Relaxed structures from a DFT study of cyclo[C(CH2CH3)(SiCl3)CHCHCHCH] adsorbed on Si-terminated IrSi(011) (axes b < a < c)

They can include metastable forms and reference structures, such as a clean host or a free molecule. Learned potentials proposed many of the starting structures, and made any amorphous part.

A slab (C7Cl3H9Ir48Si49), relaxed in rev-vdW-DF2 with the first 48 atoms held:
116
Lattice="13.176 0 0 -5.5698 11.9409 0 0 0 25" pbc="T T F"
Si 6.923 2.416 6
Si -0.296 2.818 6
Si 2.237 5.401 6
Si 8.194 5.803 6
Si -2.449 8.386 6
Si 3.507 8.788 6
Si 6.04 11.371 6
Si -1.179 11.774 6
Ir 0.398 0.6 6.788
Ir 4.62 2.107 6.788
Ir 8.888 3.585 6.788
Ir -0.066 5.092 6.788
Ir 4.201 6.571 6.788
Ir 8.423 8.078 6.788
Ir -0.485 9.556 6.788
Ir 3.737 11.063 6.788
Ir 6.696 0.194 7.05
Ir 10.963 1.672 7.05
Ir 2.009 3.179 7.05
Ir 6.277 4.657 7.05
Ir -2.677 6.164 7.05
Ir 1.59 7.643 7.05
Ir 5.812 9.15 7.05
Ir -3.096 10.628 7.05
Si 2.703 0.961 7.837
Si 8.66 1.364 7.837
Si 11.193 3.947 7.837
Si 3.973 4.349 7.837
Si 6.506 6.932 7.837
Si -0.713 7.334 7.837
Si 1.82 9.917 7.837
Si 7.777 10.319 7.837
Si 12.434 0.724 8.916
Si 5.215 1.126 8.916
Si 7.747 3.709 8.916
Si 0.528 4.111 8.916
Si 3.061 6.694 8.916
Si 9.018 7.096 8.916
Si -1.625 9.68 8.916
Si 4.331 10.082 8.916
Ir 10.131 0.415 9.704
Ir 1.222 1.894 9.704
Ir 5.444 3.401 9.704
Ir 9.712 4.879 9.704
Ir 0.758 6.386 9.704
Ir 5.025 7.864 9.704
Ir -3.929 9.371 9.704
Ir 0.339 10.849 9.704
Ir 7.524 1.514 9.895
Ir -1.376 2.977 9.914
Ir 2.835 4.492 9.911
Ir 7.113 5.957 9.905
Ir -1.841 7.479 9.919
Ir 6.637 10.46 9.899
Ir -2.259 11.926 9.907
Ir 2.439 8.969 9.952
Si 3.504 2.274 10.718
Si 9.517 2.639 10.737
Si -1.178 5.26 10.749
Si 4.82 5.627 10.734
Si 7.336 8.233 10.723
Si 2.637 11.252 10.732
Si -4.561 11.606 10.729
Si 0.137 8.616 10.777
Si 0.07 2.124 11.883
Si 6.11 2.479 11.855
Si 8.603 5.126 11.883
Si 1.425 5.476 11.89
Si 3.883 8.038 11.858
Si -3.22 8.451 11.89
Si -0.768 11.05 11.895
Si 5.168 11.431 11.907
Ir 6.864 0.266 12.502
Ir 5.963 9.189 12.508
Ir 10.93 1.81 12.587
Ir 2.142 3.245 12.567
Ir 6.285 4.815 12.573
Ir -2.522 6.243 12.61
Ir 1.565 7.776 12.604
Ir -3.098 10.799 12.569
Ir 4.18 1.314 12.759
Ir 8.333 2.867 12.755
Ir -0.506 4.306 12.798
Ir 3.674 5.835 12.797
Ir 8.004 7.298 12.796
Ir -0.994 8.859 12.829
Ir 3.279 10.163 12.781
Ir 7.446 11.813 12.776
Si 1.83 1.035 13.395
Si 4.398 3.593 13.399
Si 10.328 4.002 13.406
Si 5.666 6.997 13.403
Si 8.202 9.588 13.383
Si -0.281 6.592 13.453
Si 8.981 0.676 13.594
Si 0.954 10.067 13.644
H 6.216 0.706 14.854
C 3.919 10.509 14.947
H 4.981 10.263 14.985
H 3.093 8.463 15.129
C 2.906 9.535 15.068
C 3.413 11.875 15.379
C 1.607 10.175 15.485
H 7.785 2.468 15.796
C 6.507 0.701 15.928
H 9.688 0.474 16.029
H 6.066 2.813 16.043
C 2.031 11.568 16.056
H 0.989 9.562 16.159
C 6.879 2.125 16.324
H 5.605 0.371 16.472
H 7.052 2.24 17.403
Si 2.397 11.252 17.911
Cl 3.497 9.535 18.212
Cl 9.047 0.832 18.785
Cl 0.629 11.029 18.94

A slab (C7Cl3H9Ir48Si49), relaxed in rev-vdW-DF2 with the first 48 atoms held:
116
Lattice="13.176 0 0 -5.5698 11.9409 0 0 0 25" pbc="T T F"
Si 6.923 2.416 6
Si -0.296 2.818 6
Si 2.237 5.401 6
Si 8.194 5.803 6
Si -2.449 8.386 6
Si 3.507 8.788 6
Si 6.04 11.371 6
Si -1.179 11.774 6
Ir 0.398 0.6 6.788
Ir 4.62 2.107 6.788
Ir 8.888 3.585 6.788
Ir -0.066 5.092 6.788
Ir 4.201 6.571 6.788
Ir 8.423 8.078 6.788
Ir -0.485 9.556 6.788
Ir 3.737 11.063 6.788
Ir 6.696 0.194 7.05
Ir 10.963 1.672 7.05
Ir 2.009 3.179 7.05
Ir 6.277 4.657 7.05
Ir -2.677 6.164 7.05
Ir 1.59 7.643 7.05
Ir 5.812 9.15 7.05
Ir -3.096 10.628 7.05
Si 2.703 0.961 7.837
Si 8.66 1.364 7.837
Si 11.193 3.947 7.837
Si 3.973 4.349 7.837
Si 6.506 6.932 7.837
Si -0.713 7.334 7.837
Si 1.82 9.917 7.837
Si 7.777 10.319 7.837
Si 12.434 0.724 8.916
Si 5.215 1.126 8.916
Si 7.747 3.709 8.916
Si 0.528 4.111 8.916
Si 3.061 6.694 8.916
Si 9.018 7.096 8.916
Si -1.625 9.68 8.916
Si 4.331 10.082 8.916
Ir 10.131 0.415 9.704
Ir 1.222 1.894 9.704
Ir 5.444 3.401 9.704
Ir 9.712 4.879 9.704
Ir 0.758 6.386 9.704
Ir 5.025 7.864 9.704
Ir -3.929 9.371 9.704
Ir 0.339 10.849 9.704
Ir 7.527 1.505 9.913
Ir -1.38 2.976 9.907
Ir 2.838 4.493 9.905
Ir 7.123 5.963 9.91
Ir 2.433 8.948 9.912
Ir 6.642 10.462 9.911
Ir -2.257 11.932 9.912
Ir -1.853 7.47 9.974
Si 3.523 2.271 10.735
Si -1.193 5.27 10.749
Si 4.823 5.637 10.735
Si 7.309 8.251 10.722
Si 0.176 8.604 10.739
Si -4.546 11.603 10.745
Si 9.507 2.655 10.753
Si 2.628 11.231 10.756
Si 0.116 2.131 11.864
Si 6.168 2.497 11.888
Si 8.679 5.117 11.912
Si 1.438 5.51 11.89
Si 3.908 8.118 11.886
Si -3.235 8.487 11.854
Si -0.754 11.101 11.891
Si 5.254 11.444 11.886
Ir 2.166 3.277 12.546
Ir 6.863 0.296 12.613
Ir 10.99 1.83 12.558
Ir 6.321 4.836 12.567
Ir 1.62 7.81 12.622
Ir 5.96 9.242 12.59
Ir -3.063 10.806 12.6
Ir -0.507 4.324 12.738
Ir -0.976 8.841 12.743
Ir 4.209 1.352 12.804
Ir 8.416 2.905 12.815
Ir 3.693 5.857 12.8
Ir -2.553 6.344 12.764
Ir 7.982 7.332 12.768
Ir 3.316 10.304 12.813
Ir 7.503 11.841 12.805
Si 9.117 0.647 13.426
Si 1.878 1.066 13.402
Si 4.432 3.634 13.394
Si 5.661 7.022 13.404
Si 8.216 9.605 13.406
Si 0.975 9.999 13.428
Si 10.453 3.944 13.645
Si -0.206 6.559 13.632
H -0.162 3.755 14.818
C 9.922 5.983 14.928
C -2.278 7.007 14.942
H 8.849 6.18 14.98
H -2.536 8.067 15.015
C 10.495 4.675 15.428
C -0.944 6.472 15.434
C -0.227 3.986 15.917
H 1.539 5.266 15.964
H 1.875 3.529 16.088
H 9.826 4.135 16.116
C -1.297 5.079 16.053
H -0.425 7.16 16.118
H -0.589 3.048 16.37
C 1.177 4.321 16.4
H 1.235 4.407 17.494
Si -1.682 5.391 17.9
Cl 9.79 6.527 18.13
Cl 11.181 3.6 18.861
Cl -0.187 6.411 18.88

A slab (C7Cl3H9Ir48Si49), relaxed in rev-vdW-DF2 with the first 48 atoms held:
116
Lattice="13.176 0 0 -5.5698 11.9409 0 0 0 25" pbc="T T F"
Si 6.923 2.416 6
Si -0.296 2.818 6
Si 2.237 5.401 6
Si 8.194 5.803 6
Si -2.449 8.386 6
Si 3.507 8.788 6
Si 6.04 11.371 6
Si -1.179 11.774 6
Ir 0.398 0.6 6.788
Ir 4.62 2.107 6.788
Ir 8.888 3.585 6.788
Ir -0.066 5.092 6.788
Ir 4.201 6.571 6.788
Ir 8.423 8.078 6.788
Ir -0.485 9.556 6.788
Ir 3.737 11.063 6.788
Ir 6.696 0.194 7.05
Ir 10.963 1.672 7.05
Ir 2.009 3.179 7.05
Ir 6.277 4.657 7.05
Ir -2.677 6.164 7.05
Ir 1.59 7.643 7.05
Ir 5.812 9.15 7.05
Ir -3.096 10.628 7.05
Si 2.703 0.961 7.837
Si 8.66 1.364 7.837
Si 11.193 3.947 7.837
Si 3.973 4.349 7.837
Si 6.506 6.932 7.837
Si -0.713 7.334 7.837
Si 1.82 9.917 7.837
Si 7.777 10.319 7.837
Si 12.434 0.724 8.916
Si 5.215 1.126 8.916
Si 7.747 3.709 8.916
Si 0.528 4.111 8.916
Si 3.061 6.694 8.916
Si 9.018 7.096 8.916
Si -1.625 9.68 8.916
Si 4.331 10.082 8.916
Ir 10.131 0.415 9.704
Ir 1.222 1.894 9.704
Ir 5.444 3.401 9.704
Ir 9.712 4.879 9.704
Ir 0.758 6.386 9.704
Ir 5.025 7.864 9.704
Ir -3.929 9.371 9.704
Ir 0.339 10.849 9.704
Ir 7.519 1.501 9.905
Ir -1.374 2.973 9.899
Ir 2.838 4.49 9.914
Ir 7.115 5.971 9.919
Ir -1.854 7.472 9.907
Ir 2.431 8.946 9.911
Ir -2.249 11.938 9.901
Ir 6.657 10.481 9.953
Si 3.494 2.281 10.736
Si 9.488 2.666 10.723
Si -1.172 5.251 10.73
Si 4.823 5.634 10.75
Si 0.138 8.614 10.718
Si 2.62 11.225 10.734
Si -4.533 11.623 10.735
Si 7.31 8.244 10.776
Si 0.127 2.055 11.906
Si 6.137 2.501 11.883
Si 8.578 5.132 11.89
Si 1.454 5.44 11.883
Si 3.917 8.084 11.889
Si -3.279 8.455 11.898
Si -0.776 11.062 11.855
Si 5.202 11.396 11.858
Ir 10.935 1.827 12.508
Ir -3.099 10.812 12.512
Ir 6.834 0.268 12.575
Ir 2.147 3.209 12.589
Ir 6.282 4.832 12.611
Ir -2.522 6.237 12.57
Ir 1.593 7.792 12.568
Ir 5.944 9.184 12.6
Ir 4.202 1.301 12.75
Ir 8.359 2.876 12.796
Ir -0.49 4.28 12.776
Ir 3.675 5.839 12.799
Ir 8.006 7.322 12.829
Ir -1.018 8.822 12.759
Ir 3.293 10.275 12.797
Ir 7.383 11.749 12.78
Si 9.074 0.631 13.401
Si 4.389 3.587 13.407
Si 10.35 4.024 13.384
Si -0.277 6.574 13.395
Si 0.956 9.984 13.4
Si 5.651 7.011 13.453
Si 1.944 0.967 13.597
Si 8.276 9.598 13.642
H -2.326 10.754 14.84
C -0.182 0.542 14.945
H 12.327 1.404 14.981
H 5.912 10.875 15.119
C 6.965 11.155 15.062
C 1.268 0.65 15.383
C 8.087 10.239 15.48
C -2.549 10.735 15.93
H 1.465 1.515 16.036
H -2.894 8.58 16.012
H 7.782 9.421 16.149
C -4.008 11.201 16.058
H -1.196 9.069 16.161
C -2.224 9.338 16.449
H -1.878 11.485 16.381
H -2.292 9.261 17.543
Si -4.44 11.461 17.908
Cl 12.561 0.588 18.163
Cl 2.63 0.583 18.83
Cl 8.464 9.689 18.922

A slab (C7Cl3H9Ir48Si49), relaxed in rev-vdW-DF2 with the first 48 atoms held:
116
Lattice="13.176 0 0 -5.5698 11.9409 0 0 0 25" pbc="T T F"
Si 6.923 2.416 6
Si -0.296 2.818 6
Si 2.237 5.401 6
Si 8.194 5.803 6
Si -2.449 8.386 6
Si 3.507 8.788 6
Si 6.04 11.371 6
Si -1.179 11.774 6
Ir 0.398 0.6 6.788
Ir 4.62 2.107 6.788
Ir 8.888 3.585 6.788
Ir -0.066 5.092 6.788
Ir 4.201 6.571 6.788
Ir 8.423 8.078 6.788
Ir -0.485 9.556 6.788
Ir 3.737 11.063 6.788
Ir 6.696 0.194 7.05
Ir 10.963 1.672 7.05
Ir 2.009 3.179 7.05
Ir 6.277 4.657 7.05
Ir -2.677 6.164 7.05
Ir 1.59 7.643 7.05
Ir 5.812 9.15 7.05
Ir -3.096 10.628 7.05
Si 2.703 0.961 7.837
Si 8.66 1.364 7.837
Si 11.193 3.947 7.837
Si 3.973 4.349 7.837
Si 6.506 6.932 7.837
Si -0.713 7.334 7.837
Si 1.82 9.917 7.837
Si 7.777 10.319 7.837
Si 12.434 0.724 8.916
Si 5.215 1.126 8.916
Si 7.747 3.709 8.916
Si 0.528 4.111 8.916
Si 3.061 6.694 8.916
Si 9.018 7.096 8.916
Si -1.625 9.68 8.916
Si 4.331 10.082 8.916
Ir 10.131 0.415 9.704
Ir 1.222 1.894 9.704
Ir 5.444 3.401 9.704
Ir 9.712 4.879 9.704
Ir 0.758 6.386 9.704
Ir 5.025 7.864 9.704
Ir -3.929 9.371 9.704
Ir 0.339 10.849 9.704
Ir 7.524 1.5 9.906
Ir 2.837 4.491 9.912
Ir 7.117 5.964 9.905
Ir -1.85 7.48 9.913
Ir 2.427 8.95 9.913
Ir 6.638 10.469 9.909
Ir -2.257 11.934 9.911
Ir -1.378 2.972 9.974
Si 3.506 2.278 10.745
Si 9.525 2.638 10.748
Si -1.208 5.289 10.742
Si 4.814 5.646 10.736
Si 7.314 8.247 10.735
Si -4.543 11.604 10.723
Si 0.136 8.622 10.756
Si 2.633 11.231 10.753
Si 0.128 2.152 11.855
Si 6.128 2.5 11.865
Si 8.632 5.127 11.889
Si 1.448 5.503 11.891
Si 3.902 8.139 11.887
Si -3.226 8.467 11.886
Si -0.78 11.094 11.886
Si 5.214 11.525 11.914
Ir 6.299 4.843 12.548
Ir 6.828 0.287 12.559
Ir 2.158 3.286 12.601
Ir -2.537 6.264 12.624
Ir 1.613 7.839 12.612
Ir 5.955 9.268 12.568
Ir -3.074 10.803 12.59
Ir 8.379 2.863 12.736
Ir -0.506 4.348 12.747
Ir 4.199 1.359 12.805
Ir 11.075 1.865 12.767
Ir 3.691 5.881 12.804
Ir 7.992 7.317 12.799
Ir -0.995 8.855 12.814
Ir 3.32 10.348 12.815
Ir 7.515 11.829 12.769
Si 1.871 1.06 13.407
Si 4.418 3.648 13.401
Si -0.28 6.606 13.428
Si 5.666 7.046 13.396
Si 8.216 9.593 13.403
Si 0.978 10.029 13.425
Si 8.973 0.694 13.642
Si 10.276 4.081 13.635
H 7.812 3.194 14.817
C 11.046 1.082 14.929
C 11.554 2.401 14.948
H 11.684 0.196 14.983
H -0.554 2.621 15.024
C 9.616 1.035 15.428
C 10.497 3.374 15.438
C 7.966 3.023 15.918
H 6.851 1.15 16.023
H 9.419 0.196 16.111
C 9.386 2.453 16.055
H 5.856 2.614 16.099
H 10.891 4.138 16.127
C 6.81 2.174 16.427
H 7.929 4.038 16.351
H 6.785 2.111 17.524
Si 9.855 2.305 17.903
Cl 11.87 1.943 18.142
Cl 8.887 0.766 18.867
Cl 9.42 4.067 18.871
